Relaxed point defects in Y7Te6Ni4Sb3 (P31m)

Each is one defect in a periodic cell, named by the atoms that it adds and removes. Nearby atoms may have rearranged, and its site needn't be the most stable one. Unless it was free, the lattice is the bulk crystal's, which may come from another functional.

One interstitial Te atom (Ni12Sb9Te19Y21, charge -2), relaxed in r2SCAN+rVV10:
61
Lattice="7.6598 0 -10.7618 -3.8299 6.6336 -10.7618 3.8299 6.6336 10.7618" pbc="T T T"
Sb 3.839 6.629 -16.14
Y 6.337 2.364 -14.292
Y 6.455 10.832 -14.073
Ni 3.774 6.647 -13.581
Te 1.353 6.589 -12.57
Te 5.034 4.575 -12.546
Te 4.477 8.927 -12.495
Y -3.789 6.619 -10.682
Y 3.792 6.662 -10.688
Te 6.408 2.218 -9.041
Te 2.531 4.431 -9.035
Te -1.256 6.627 -8.967
Te 6.397 6.686 -9.024
Te 2.533 8.858 -8.969
Te 6.411 11.007 -9.011
Y 5.136 4.459 -7.391
Y 1.274 6.644 -7.315
Y 5.09 8.843 -7.317
Ni 6.396 2.181 -6.324
Ni 2.568 4.444 -6.304
Ni -1.297 6.635 -6.153
Ni 6.368 6.633 -6.217
Ni 6.39 11.064 -6.215
Ni 2.561 8.821 -6.145
Sb 3.83 2.209 -5.686
Sb 0.009 4.441 -5.454
Sb 7.683 4.406 -5.465
Sb 0.008 8.846 -5.479
Sb 7.668 8.838 -5.468
Sb 3.809 11.046 -5.458
Sb 3.833 6.635 -5.378
Y 2.754 0.168 -3.651
Y 6.154 2.29 -3.661
Y 2.601 4.15 -3.641
Y 6.543 6.6 -3.53
Y 6.285 10.932 -3.534
Y -1.135 6.837 -3.305
Y 2.312 8.884 -3.293
Ni 3.887 6.562 -2.834
Te 1.218 2.146 -1.792
Te 5.102 4.496 -1.797
Te 1.532 6.122 -1.817
Te 9.11 6.628 -1.779
Te 5.021 8.7 -1.787
Te 1.644 11.547 -1.775
Te -0.035 8.864 -1.236
Y 3.819 6.579 0.057
Te 6.383 6.612 1.721
Te 2.499 8.835 1.735
Te 2.541 4.4 1.783
Y 1.295 2.203 3.444
Y 5.098 4.413 3.441
Y 1.279 6.621 3.428
Y 8.951 6.587 3.367
Y 5.061 8.848 3.367
Y 1.292 11.056 3.444
Ni 6.346 6.633 4.448
Ni 2.558 8.824 4.546
Ni 2.568 4.435 4.6
Sb 3.824 6.628 5.384
Ni 3.862 6.681 7.937

One interstitial Te atom (Ni12Sb9Te19Y21, charge +1, atomic moments summing to 0.8 μB), loosely relaxed in r2SCAN+rVV10:
61
Lattice="7.6598 0 -10.7618 -3.8299 6.6336 -10.7618 3.8299 6.6336 10.7618" pbc="T T T"
Sb 3.847 6.631 -16.105
Y 6.297 2.319 -14.256
Y -1.16 6.642 -14.222
Y 6.236 11.014 -14.18
Ni 3.844 6.63 -13.55
Te 5.082 4.517 -12.516
Te 1.418 6.62 -12.495
Te 5.049 8.744 -12.48
Y 3.899 6.611 -10.693
Te 2.724 4.22 -9.089
Te 6.337 2.207 -8.982
Te 6.405 6.628 -8.981
Te -1.48 6.679 -9.039
Te 6.315 11.053 -8.988
Te 2.574 8.814 -8.944
Y 1.146 6.403 -7.992
Y 8.865 2.26 -7.323
Y 5.16 4.4 -7.31
Y 5.139 8.846 -7.315
Ni 2.556 4.45 -6.182
Ni -1.271 6.648 -6.162
Ni 6.511 6.634 -6.227
Ni 2.573 8.829 -6.185
Ni 6.385 11.065 -6.161
Ni 6.387 2.195 -6.135
Sb -0.148 4.222 -5.555
Sb 3.823 2.218 -5.424
Sb 7.663 4.451 -5.428
Sb 7.674 8.828 -5.449
Sb -0.24 9.122 -5.414
Sb 3.822 11.03 -5.424
Sb 4.219 6.587 -5.283
Te 1.394 6.751 -5.268
Y 6.313 2.336 -3.464
Y 2.47 4.316 -3.455
Y 6.322 10.922 -3.48
Y -1.123 6.644 -3.43
Y 6.609 6.641 -3.396
Y 2.467 8.987 -3.417
Ni 3.874 6.632 -2.731
Te 1.191 2.118 -1.74
Te 5.066 4.509 -1.715
Te 9.029 6.694 -1.685
Te 5.071 8.756 -1.716
Te 1.182 11.192 -1.72
Te 1.442 6.633 -1.628
Y 3.885 6.625 0.134
Y 11.38 6.645 0.095
Te 2.569 4.393 1.779
Te 6.426 6.587 1.808
Te 2.583 8.885 1.76
Y 1.292 6.647 3.366
Y 5.123 8.809 3.428
Y 1.217 11.038 3.4
Y 5.097 4.426 3.452
Y 8.935 6.633 3.494
Ni 2.477 4.559 4.534
Ni 2.513 8.755 4.523
Ni 6.354 6.616 4.616
Sb 3.803 6.633 5.411
Ni 3.799 6.654 7.98

Y in place of one Ni atom (Ni11Sb9Te18Y22, charge +1, atomic moments summing to 1.5 μB), relaxed in r2SCAN+rVV10:
60
Lattice="7.6598 0 -10.7618 -3.8299 6.6336 -10.7618 3.8299 6.6336 10.7618" pbc="T T T"
Y 3.814 6.635 -21.438
Sb 3.809 6.634 -16.342
Y 6.315 2.294 -14.291
Y -1.175 6.636 -14.275
Y 6.316 10.973 -14.291
Y 3.737 6.634 -13.497
Te 5.15 4.417 -12.426
Te 5.151 8.853 -12.424
Te 1.178 6.661 -12.332
Y 3.799 6.641 -10.338
Te 6.353 2.246 -9.052
Te 2.507 4.373 -8.981
Te -1.261 6.636 -9.018
Te 6.421 6.635 -8.989
Te 2.504 8.902 -8.978
Te 6.353 11.026 -9.05
Y 5.096 4.423 -7.328
Y 1.265 6.636 -7.331
Y 5.095 8.847 -7.326
Ni 6.36 2.232 -6.259
Ni 6.36 11.037 -6.264
Ni 2.543 4.437 -6.211
Ni -1.272 6.634 -6.228
Ni 6.357 6.635 -6.228
Ni 2.543 8.831 -6.208
Sb 3.809 2.202 -5.502
Sb -0.014 4.403 -5.496
Sb 7.67 4.448 -5.515
Sb 7.672 8.821 -5.518
Sb -0.014 8.864 -5.494
Sb 3.81 11.069 -5.501
Sb 3.821 6.634 -5.375
Y 6.164 2.663 -3.582
Y 6.166 10.604 -3.587
Y 2.504 4.292 -3.517
Y -0.827 6.633 -3.546
Y 6.488 6.635 -3.517
Y 2.503 8.977 -3.515
Ni 3.823 6.635 -2.796
Te 1.2 2.111 -1.775
Te 9.04 6.633 -1.776
Te 1.202 11.159 -1.776
Te 5.005 4.57 -1.664
Te 1.441 6.634 -1.72
Te 5.004 8.701 -1.665
Y 3.824 6.635 0.159
Te 2.542 4.403 1.744
Te 2.541 8.866 1.745
Te 6.385 6.635 1.755
Y 8.92 6.636 3.346
Y 1.264 2.231 3.354
Y 5.088 4.447 3.427
Y 1.294 6.634 3.404
Y 5.089 8.825 3.424
Y 1.265 11.04 3.353
Ni 2.558 4.444 4.533
Ni 6.357 6.636 4.54
Ni 2.558 8.823 4.531
Sb 3.826 6.635 5.375
Ni 3.821 6.635 7.939

Y in place of one Ni atom (Ni11Sb9Te18Y22, charge +3), relaxed in r2SCAN+rVV10:
60
Lattice="7.6598 0 -10.7618 -3.8299 6.6336 -10.7618 3.8299 6.6336 10.7618" pbc="T T T"
Y 3.818 6.635 -21.433
Sb 3.826 6.635 -16.374
Y 6.332 2.281 -14.29
Y -1.206 6.634 -14.279
Y 6.333 10.988 -14.291
Y 3.807 6.635 -13.546
Te 5.122 4.419 -12.433
Te 1.242 6.642 -12.41
Te 5.116 8.853 -12.437
Y 3.815 6.636 -10.332
Te 6.349 2.242 -9.028
Te 2.518 4.381 -8.988
Te -1.251 6.636 -9.028
Te 6.418 6.636 -8.988
Te 2.518 8.89 -8.988
Te 6.349 11.03 -9.028
Y 5.1 4.419 -7.324
Y 1.262 6.636 -7.33
Y 5.099 8.853 -7.323
Ni 6.36 2.229 -6.212
Ni 2.548 4.438 -6.209
Ni -1.267 6.635 -6.229
Ni 6.354 6.635 -6.199
Ni 2.548 8.832 -6.207
Ni 6.359 11.04 -6.21
Sb 3.798 2.196 -5.497
Sb -0.017 4.401 -5.502
Sb 7.675 4.431 -5.501
Sb 7.676 8.839 -5.5
Sb -0.017 8.869 -5.502
Sb 3.798 11.075 -5.496
Sb 3.819 6.635 -5.37
Y 6.117 2.66 -3.558
Y -0.776 6.636 -3.554
Y 6.116 10.61 -3.56
Y 2.469 4.298 -3.513
Y 6.522 6.634 -3.51
Y 2.469 8.971 -3.512
Ni 3.815 6.634 -2.797
Te 1.203 2.111 -1.767
Te 9.047 6.634 -1.768
Te 1.204 11.159 -1.767
Te 5.006 4.586 -1.7
Te 1.448 6.634 -1.693
Te 5.005 8.683 -1.703
Y 3.82 6.635 0.192
Te 2.529 4.409 1.739
Te 6.387 6.636 1.747
Te 2.53 8.862 1.74
Y 1.273 2.232 3.338
Y 8.909 6.635 3.345
Y 1.272 11.04 3.337
Y 5.084 4.445 3.413
Y 1.286 6.636 3.411
Y 5.084 8.827 3.414
Ni 2.555 4.448 4.529
Ni 6.345 6.635 4.536
Ni 2.555 8.822 4.529
Sb 3.82 6.636 5.367
Ni 3.821 6.636 7.937

Y in place of one Ni atom (Ni11Sb9Te18Y22, charge -1), relaxed in r2SCAN+rVV10:
60
Lattice="7.6598 0 -10.7618 -3.8299 6.6336 -10.7618 3.8299 6.6336 10.7618" pbc="T T T"
Y 3.837 6.632 -21.395
Sb 3.721 6.634 -16.108
Y 6.304 2.33 -14.273
Y -1.161 6.634 -14.262
Y 6.304 10.936 -14.277
Ni 3.789 6.632 -13.518
Te 5.038 4.523 -12.516
Te 1.374 6.635 -12.5
Te 5.042 8.742 -12.523
Y 3.81 6.635 -10.658
Te -1.106 6.638 -9.432
Te 6.314 2.22 -9.038
Te 2.583 4.377 -9.017
Te 6.39 6.635 -8.999
Te 2.585 8.891 -9.012
Te 6.318 11.047 -9.037
Y 8.849 2.319 -7.374
Y 8.851 10.954 -7.365
Y 5.118 4.421 -7.324
Y 1.459 6.631 -7.321
Y 5.121 8.849 -7.323
Y -1.309 6.63 -6.597
Ni 6.339 2.234 -6.198
Ni 2.63 4.411 -6.197
Ni 6.365 6.634 -6.198
Ni 2.626 8.855 -6.197
Ni 6.341 11.035 -6.195
Sb 3.824 2.2 -5.46
Sb 7.649 4.44 -5.454
Sb 3.823 11.068 -5.458
Sb 0.049 4.335 -5.444
Sb 7.65 8.825 -5.449
Sb 0.048 8.931 -5.448
Sb 3.874 6.634 -5.343
Y 6.293 2.336 -3.506
Y 2.497 4.287 -3.509
Y 6.536 6.634 -3.484
Y 2.495 8.978 -3.509
Y 6.293 10.932 -3.508
Y -1.146 6.625 -3.442
Ni 3.851 6.633 -2.784
Te 1.186 2.123 -1.772
Te 1.415 6.633 -1.776
Te 9.058 6.631 -1.766
Te 1.185 11.142 -1.776
Te 5.047 4.528 -1.746
Te 5.046 8.74 -1.749
Y 3.846 6.638 0.115
Te 2.547 4.426 1.744
Te 2.545 8.848 1.742
Te 6.397 6.633 1.76
Y 5.106 4.425 3.427
Y 1.271 6.637 3.422
Y 8.942 6.634 3.424
Y 5.105 8.844 3.425
Ni 2.545 4.486 4.551
Ni 6.356 6.634 4.561
Ni 2.544 8.78 4.556
Sb 3.824 6.634 5.384
Ni 3.828 6.634 7.961

Y in place of one Ni atom (Ni11Sb9Te18Y22, charge -3), relaxed in r2SCAN+rVV10:
60
Lattice="7.6598 0 -10.7618 -3.8299 6.6336 -10.7618 3.8299 6.6336 10.7618" pbc="T T T"
Y 3.847 6.633 -21.392
Sb 3.777 6.635 -16.122
Y 6.306 2.347 -14.28
Y -1.154 6.631 -14.258
Y 6.304 10.924 -14.289
Ni 3.808 6.632 -13.521
Te 5.047 4.501 -12.495
Te 1.366 6.635 -12.511
Te 5.05 8.761 -12.507
Y 3.817 6.636 -10.657
Te -1.064 6.636 -9.538
Te 6.295 2.211 -9.039
Te 2.585 4.362 -9.026
Te 6.397 6.634 -9.01
Te 2.585 8.903 -9.021
Te 6.303 11.054 -9.034
Y 8.813 2.368 -7.343
Y 5.121 4.431 -7.313
Y 1.517 6.63 -7.33
Y 5.122 8.84 -7.312
Y 8.823 10.907 -7.332
Y -1.3 6.63 -6.733
Ni 6.33 2.24 -6.188
Ni 2.631 4.407 -6.195
Ni 6.361 6.632 -6.188
Ni 2.625 8.857 -6.198
Ni 6.333 11.034 -6.184
Sb 0.028 4.367 -5.451
Sb 0.028 8.897 -5.457
Sb 3.826 2.205 -5.442
Sb 7.642 4.461 -5.424
Sb 7.644 8.806 -5.424
Sb 3.822 11.064 -5.441
Sb 3.884 6.634 -5.346
Y 6.306 2.303 -3.51
Y 2.471 4.288 -3.524
Y -1.181 6.617 -3.461
Y 6.539 6.635 -3.484
Y 2.468 8.979 -3.525
Y 6.312 10.962 -3.513
Ni 3.842 6.633 -2.786
Te 1.188 2.122 -1.771
Te 5.041 4.523 -1.755
Te 1.404 6.638 -1.779
Te 9.068 6.637 -1.767
Te 5.04 8.752 -1.757
Te 1.187 11.141 -1.772
Y 3.846 6.636 0.105
Te 2.551 4.434 1.746
Te 6.388 6.631 1.787
Te 2.549 8.836 1.752
Y 1.266 6.635 3.441
Y 5.105 4.414 3.455
Y 8.95 6.635 3.455
Y 5.108 8.855 3.45
Ni 2.547 4.492 4.558
Ni 6.356 6.636 4.572
Ni 2.549 8.775 4.563
Sb 3.827 6.634 5.391
Ni 3.822 6.633 7.966

Y in place of one Ni atom (Ni11Sb9Te18Y22, charge +2, atomic moments summing to 0.7 μB), relaxed in r2SCAN+rVV10:
60
Lattice="7.6598 0 -10.7618 -3.8299 6.6336 -10.7618 3.8299 6.6336 10.7618" pbc="T T T"
Y 3.815 6.633 -21.435
Sb 3.815 6.629 -16.331
Y 6.324 2.286 -14.295
Y -1.186 6.631 -14.275
Y 6.329 10.983 -14.293
Y 3.773 6.616 -13.482
Te 5.142 4.403 -12.414
Te 1.201 6.685 -12.362
Te 5.119 8.863 -12.44
Y 3.808 6.634 -10.317
Te 6.352 2.242 -9.034
Te 2.511 4.38 -8.98
Te -1.259 6.636 -9.02
Te 6.417 6.633 -8.991
Te 2.509 8.888 -8.98
Te 6.349 11.025 -9.047
Y 5.1 4.418 -7.325
Y 1.255 6.636 -7.324
Y 5.097 8.85 -7.319
Ni 6.359 11.034 -6.262
Ni 6.36 2.23 -6.242
Ni 2.545 4.437 -6.208
Ni -1.274 6.634 -6.228
Ni 6.353 6.63 -6.216
Ni 2.543 8.83 -6.208
Sb 3.8 2.197 -5.501
Sb -0.018 4.401 -5.499
Sb 7.675 4.44 -5.507
Sb 7.678 8.827 -5.517
Sb -0.016 8.868 -5.496
Sb 3.8 11.073 -5.504
Sb 3.818 6.635 -5.373
Y 6.146 2.649 -3.581
Y -0.813 6.636 -3.552
Y 6.154 10.615 -3.595
Y 2.478 4.3 -3.513
Y 6.498 6.661 -3.513
Y 2.497 8.975 -3.511
Ni 3.825 6.639 -2.798
Te 1.2 2.11 -1.774
Te 9.042 6.632 -1.774
Te 1.205 11.16 -1.769
Te 5.01 4.566 -1.698
Te 1.44 6.634 -1.709
Te 5.007 8.709 -1.668
Y 3.831 6.637 0.16
Te 2.537 4.407 1.74
Te 2.54 8.864 1.74
Te 6.39 6.636 1.752
Y 1.269 2.231 3.348
Y 8.92 6.631 3.35
Y 1.265 11.039 3.345
Y 5.085 4.448 3.416
Y 1.294 6.636 3.4
Y 5.086 8.824 3.417
Ni 2.556 4.448 4.532
Ni 6.353 6.635 4.538
Ni 2.558 8.821 4.526
Sb 3.826 6.636 5.371
Ni 3.822 6.634 7.935

Y in place of one Ni atom (Ni11Sb9Te18Y22, charge -2, atomic moments summing to 0.7 μB), relaxed in r2SCAN+rVV10:
60
Lattice="7.6598 0 -10.7618 -3.8299 6.6336 -10.7618 3.8299 6.6336 10.7618" pbc="T T T"
Y 3.849 6.631 -21.379
Sb 3.755 6.635 -16.118
Y 6.31 2.342 -14.273
Y -1.159 6.634 -14.259
Y 6.31 10.923 -14.279
Ni 3.801 6.633 -13.524
Te 5.029 4.509 -12.509
Te 1.376 6.635 -12.504
Te 5.031 8.758 -12.514
Y 3.823 6.636 -10.665
Te -1.077 6.639 -9.5
Te 6.302 2.218 -9.04
Te 2.591 4.372 -9.021
Te 6.394 6.636 -8.996
Te 2.594 8.898 -9.016
Te 6.303 11.048 -9.04
Y 8.831 2.353 -7.365
Y 8.828 10.916 -7.356
Y 5.118 4.421 -7.317
Y 1.48 6.635 -7.327
Y 5.121 8.849 -7.313
Y -1.311 6.624 -6.681
Ni 6.336 2.238 -6.194
Ni 2.628 4.413 -6.194
Ni 6.362 6.633 -6.193
Ni 2.623 8.854 -6.194
Ni 6.337 11.032 -6.189
Sb 3.823 2.205 -5.451
Sb 0.034 4.355 -5.45
Sb 0.031 8.907 -5.458
Sb 7.646 4.453 -5.443
Sb 7.645 8.81 -5.437
Sb 3.821 11.064 -5.448
Sb 3.878 6.634 -5.338
Y 6.3 2.322 -3.512
Y 2.478 4.294 -3.514
Y -1.146 6.63 -3.454
Y 6.534 6.633 -3.476
Y 2.473 8.97 -3.514
Y 6.302 10.947 -3.513
Ni 3.843 6.632 -2.782
Te 1.189 2.121 -1.772
Te 1.41 6.633 -1.758
Te 9.065 6.632 -1.766
Te 5.041 8.746 -1.755
Te 1.188 11.143 -1.775
Te 5.044 4.524 -1.749
Y 3.849 6.638 0.106
Te 2.552 4.435 1.748
Te 2.551 8.84 1.747
Te 6.397 6.63 1.774
Y 5.105 4.421 3.438
Y 1.273 6.638 3.432
Y 8.947 6.634 3.439
Y 5.105 8.848 3.435
Ni 2.546 4.488 4.561
Ni 6.357 6.635 4.566
Ni 2.545 8.777 4.566
Sb 3.825 6.634 5.389
Ni 3.83 6.633 7.964

Y in place of one Sb atom (Ni12Sb8Te18Y22, charge +2, atomic moments summing to 1.3 μB), loosely relaxed in r2SCAN+rVV10:
60
Lattice="7.6598 0 -10.7618 -3.8299 6.6336 -10.7618 3.8299 6.6336 10.7618" pbc="T T T"
Y 3.824 6.635 -21.419
Y 3.829 6.633 -15.981
Y 6.315 2.316 -14.265
Y -1.176 6.636 -14.25
Y 6.315 10.952 -14.267
Ni 3.803 6.63 -13.484
Te 5.012 4.57 -12.606
Te 1.42 6.633 -12.588
Te 5.012 8.693 -12.612
Y 3.814 6.632 -10.568
Te 6.356 2.237 -8.985
Te 2.534 4.399 -9.002
Te -1.234 6.637 -8.998
Te 6.385 6.635 -9.003
Te 2.537 8.866 -9.003
Te 6.357 11.036 -8.982
Y 5.088 4.441 -7.328
Y 1.3 6.636 -7.335
Y 5.088 8.83 -7.327
Ni 6.379 2.204 -6.199
Ni 2.559 4.449 -6.198
Ni -1.305 6.634 -6.212
Ni 6.346 6.636 -6.194
Ni 2.56 8.821 -6.195
Ni 6.375 11.06 -6.198
Sb 3.827 2.197 -5.458
Sb -0.028 4.432 -5.467
Sb 7.657 4.408 -5.462
Sb -0.026 8.835 -5.466
Sb 7.661 8.861 -5.46
Sb 3.826 11.074 -5.456
Sb 3.819 6.633 -5.353
Y 2.471 4.295 -3.5
Y 6.523 6.633 -3.501
Y 2.471 8.973 -3.499
Y 6.2 2.508 -3.414
Y -0.934 6.633 -3.408
Y 6.199 10.757 -3.414
Ni 3.82 6.633 -2.796
Te 1.198 2.112 -1.742
Te 5.007 4.574 -1.705
Te 1.445 6.634 -1.705
Te 9.045 6.633 -1.746
Te 5.007 8.69 -1.703
Te 1.198 11.156 -1.745
Y 3.822 6.633 0.159
Te 2.555 4.432 1.756
Te 6.353 6.635 1.764
Te 2.558 8.835 1.756
Y 1.303 2.272 3.333
Y 8.847 6.636 3.336
Y 1.306 10.995 3.328
Y 1.266 6.634 3.443
Y 5.095 4.421 3.451
Y 5.095 8.845 3.453
Ni 2.556 4.449 4.567
Ni 6.335 6.633 4.573
Ni 2.556 8.817 4.567
Sb 3.816 6.633 5.4
Ni 3.815 6.634 7.97

Y in place of one Sb atom (Ni12Sb8Te18Y22, charge -2), loosely relaxed in r2SCAN+rVV10:
60
Lattice="7.6598 0 -10.7618 -3.8299 6.6336 -10.7618 3.8299 6.6336 10.7618" pbc="T T T"
Y 3.82 6.632 -21.419
Y 3.841 6.635 -16.02
Y 6.306 2.341 -14.281
Y -1.134 6.634 -14.271
Y 6.306 10.925 -14.282
Ni 3.855 6.644 -13.461
Te 5.064 4.52 -12.515
Te 1.405 6.637 -12.53
Te 5.069 8.759 -12.5
Y 3.837 6.638 -10.599
Te 6.359 2.242 -9.03
Te 2.546 4.41 -9.004
Te -1.237 6.635 -9.044
Te 6.394 6.633 -8.985
Te 2.543 8.855 -9
Te 6.362 11.023 -9.025
Y 5.098 4.429 -7.319
Y 1.294 6.632 -7.328
Y 5.098 8.84 -7.316
Ni 6.394 2.21 -6.192
Ni 2.571 4.447 -6.227
Ni -1.279 6.634 -6.205
Ni 6.342 6.635 -6.225
Ni 2.57 8.818 -6.229
Ni 6.392 11.057 -6.19
Sb 0.005 4.434 -5.467
Sb 7.648 4.424 -5.474
Sb 0.003 8.834 -5.474
Sb 7.644 8.844 -5.471
Sb 3.851 11.038 -5.453
Sb 3.851 2.227 -5.45
Sb 3.829 6.634 -5.373
Y 6.274 2.421 -3.458
Y 2.484 4.306 -3.531
Y -1.031 6.634 -3.465
Y 6.515 6.635 -3.533
Y 2.484 8.961 -3.532
Y 6.274 10.848 -3.458
Ni 3.82 6.634 -2.8
Te 1.208 2.108 -1.774
Te 9.052 6.631 -1.792
Te 1.209 11.157 -1.777
Te 5.034 4.556 -1.735
Te 1.429 6.635 -1.713
Te 5.031 8.715 -1.737
Y 3.841 6.631 0.139
Te 2.562 4.418 1.772
Te 6.39 6.635 1.774
Te 2.569 8.846 1.772
Y 1.281 2.219 3.389
Y 8.928 6.633 3.392
Y 1.284 11.047 3.386
Y 5.115 4.431 3.467
Y 1.28 6.635 3.454
Y 5.115 8.837 3.469
Ni 2.564 4.441 4.562
Ni 6.367 6.633 4.572
Ni 2.566 8.826 4.563
Sb 3.829 6.633 5.397
Ni 3.832 6.633 7.959

Y in place of one Sb atom (Ni12Sb8Te18Y22, charge +1, atomic moments summing to 0.7 μB), relaxed in r2SCAN+rVV10:
60
Lattice="7.6598 0 -10.7618 -3.8299 6.6336 -10.7618 3.8299 6.6336 10.7618" pbc="T T T"
Y 3.801 6.626 -21.417
Y 3.882 6.65 -15.942
Y 6.305 2.31 -14.28
Y -1.177 6.632 -14.263
Y 6.307 10.956 -14.284
Ni 3.816 6.635 -13.454
Te 5.018 4.563 -12.612
Te 1.421 6.633 -12.599
Te 5.018 8.705 -12.616
Y 3.811 6.63 -10.571
Te 6.337 2.239 -9.008
Te 2.528 4.399 -9.005
Te -1.27 6.631 -8.981
Te 6.379 6.632 -9.002
Te 2.529 8.863 -9.005
Te 6.334 11.016 -9.02
Y 5.084 4.431 -7.324
Y 1.293 6.632 -7.338
Y 5.086 8.836 -7.32
Ni 6.395 2.202 -6.175
Ni 2.551 4.451 -6.201
Ni -1.284 6.638 -6.206
Ni 6.331 6.629 -6.21
Ni 2.549 8.81 -6.203
Ni 6.394 11.073 -6.163
Sb 3.824 2.207 -5.46
Sb -0.039 4.432 -5.468
Sb 7.649 4.418 -5.466
Sb -0.036 8.835 -5.469
Sb 7.646 8.838 -5.464
Sb 3.815 11.053 -5.459
Sb 3.813 6.63 -5.359
Y 2.472 4.293 -3.505
Y 6.513 6.634 -3.517
Y 2.474 8.972 -3.509
Y 6.206 10.766 -3.45
Y 6.202 2.51 -3.434
Y -0.91 6.636 -3.395
Ni 3.82 6.633 -2.797
Te 1.19 2.107 -1.752
Te 9.037 6.632 -1.759
Te 1.191 11.156 -1.756
Te 5.005 4.571 -1.709
Te 1.459 6.633 -1.691
Te 5.011 8.7 -1.717
Y 3.857 6.647 0.177
Te 2.558 4.438 1.757
Te 6.403 6.638 1.791
Te 2.552 8.844 1.769
Y 1.272 2.278 3.335
Y 1.261 6.637 3.441
Y 8.933 6.621 3.415
Y 1.25 11.003 3.358
Y 5.102 4.426 3.452
Y 5.099 8.843 3.457
Ni 2.557 4.452 4.556
Ni 6.349 6.633 4.574
Ni 2.554 8.818 4.559
Sb 3.82 6.634 5.39
Ni 3.809 6.632 7.961

Y in place of one Sb atom (Ni12Sb8Te18Y22, charge -1, atomic moments summing to 0.7 μB), loosely relaxed in r2SCAN+rVV10:
60
Lattice="7.6598 0 -10.7618 -3.8299 6.6336 -10.7618 3.8299 6.6336 10.7618" pbc="T T T"
Y 3.826 6.633 -21.418
Y 3.848 6.635 -15.965
Y 6.312 2.331 -14.288
Y -1.147 6.634 -14.273
Y 6.313 10.935 -14.29
Ni 3.84 6.639 -13.435
Te 5.049 4.543 -12.555
Te 1.416 6.634 -12.558
Te 5.051 8.73 -12.55
Y 3.834 6.635 -10.583
Te 6.367 2.238 -9.026
Te 2.549 4.406 -9.004
Te -1.239 6.635 -9.033
Te 6.401 6.635 -8.999
Te 2.55 8.861 -9.004
Te 6.367 11.029 -9.024
Y 5.102 4.43 -7.326
Y 1.299 6.634 -7.336
Y 5.102 8.84 -7.324
Ni 6.397 2.206 -6.178
Ni 2.571 4.45 -6.224
Ni -1.281 6.635 -6.196
Ni 6.345 6.635 -6.225
Ni 2.572 8.816 -6.225
Ni 6.395 11.063 -6.178
Sb 3.84 2.221 -5.46
Sb 0.004 4.434 -5.477
Sb 7.654 4.429 -5.475
Sb 0.005 8.835 -5.48
Sb 7.652 8.84 -5.473
Sb 3.84 11.044 -5.461
Sb 3.831 6.633 -5.373
Y 6.247 2.461 -3.455
Y 2.483 4.299 -3.527
Y -0.978 6.635 -3.452
Y 6.52 6.633 -3.532
Y 2.483 8.967 -3.528
Y 6.246 10.806 -3.457
Ni 3.823 6.633 -2.802
Te 1.205 2.109 -1.77
Te 9.057 6.632 -1.775
Te 1.205 11.157 -1.771
Te 5.024 4.568 -1.724
Te 1.445 6.633 -1.71
Te 5.023 8.7 -1.726
Y 3.837 6.632 0.164
Te 2.56 4.414 1.769
Te 6.4 6.636 1.779
Te 2.563 8.854 1.771
Y 1.277 2.218 3.393
Y 1.281 6.635 3.445
Y 8.937 6.634 3.399
Y 1.278 11.05 3.388
Y 5.113 4.427 3.454
Y 5.112 8.841 3.456
Ni 2.566 4.443 4.556
Ni 6.36 6.633 4.569
Ni 2.567 8.824 4.558
Sb 3.829 6.633 5.391
Ni 3.828 6.633 7.956

Y in place of one Te atom (Ni12Sb9Te17Y22, charge +1), loosely relaxed in r2SCAN+rVV10:
60
Lattice="7.6598 0 -10.7618 -3.8299 6.6336 -10.7618 3.8299 6.6336 10.7618" pbc="T T T"
Sb 3.84 6.63 -16.121
Y -1.178 6.63 -14.308
Y 6.291 2.296 -14.24
Y 6.287 10.972 -14.241
Ni 3.846 6.63 -13.542
Te 1.391 6.624 -12.651
Te 5.024 4.501 -12.481
Te 5.023 8.762 -12.481
Y 3.812 6.633 -10.669
Y -0.259 6.737 -10.088
Te 6.33 2.26 -8.972
Te 2.233 4.568 -8.989
Te 6.334 6.632 -9.001
Te 2.243 8.709 -8.984
Te 6.336 11.004 -8.97
Y -2.505 4.569 -7.404
Y -2.512 8.694 -7.394
Y 5.023 4.432 -7.338
Y 5.026 8.834 -7.333
Y 1.279 6.637 -6.946
Ni 6.404 2.188 -6.23
Ni 6.332 6.632 -6.231
Ni 6.409 11.075 -6.232
Ni 2.539 4.401 -6.117
Ni -1.281 6.633 -6.13
Ni 2.541 8.865 -6.109
Sb 3.836 2.204 -5.465
Sb 7.656 4.406 -5.518
Sb 7.66 8.857 -5.52
Sb 3.839 11.06 -5.463
Sb -0.041 4.362 -5.368
Sb -0.042 8.905 -5.363
Sb 3.869 6.632 -5.304
Y 6.341 2.362 -3.543
Y 6.54 6.633 -3.522
Y 6.345 10.896 -3.545
Y 2.503 4.262 -3.439
Y -1.134 6.633 -3.416
Y 2.499 9 -3.432
Ni 3.851 6.63 -2.76
Te 5.081 4.529 -1.74
Te 1.426 6.626 -1.726
Te 9.024 6.636 -1.737
Te 5.078 8.733 -1.739
Te 1.328 2.003 -1.611
Te 1.313 11.258 -1.617
Y 3.844 6.628 0.128
Y 11.326 6.632 0.173
Te 2.543 4.354 1.779
Te 6.384 6.631 1.793
Te 2.532 8.891 1.778
Y 1.25 6.628 3.396
Y 8.931 6.632 3.425
Y 5.086 4.431 3.473
Y 5.085 8.836 3.464
Ni 2.536 4.441 4.554
Ni 6.338 6.634 4.558
Ni 2.539 8.825 4.552
Sb 3.79 6.635 5.402
Ni 3.818 6.635 8
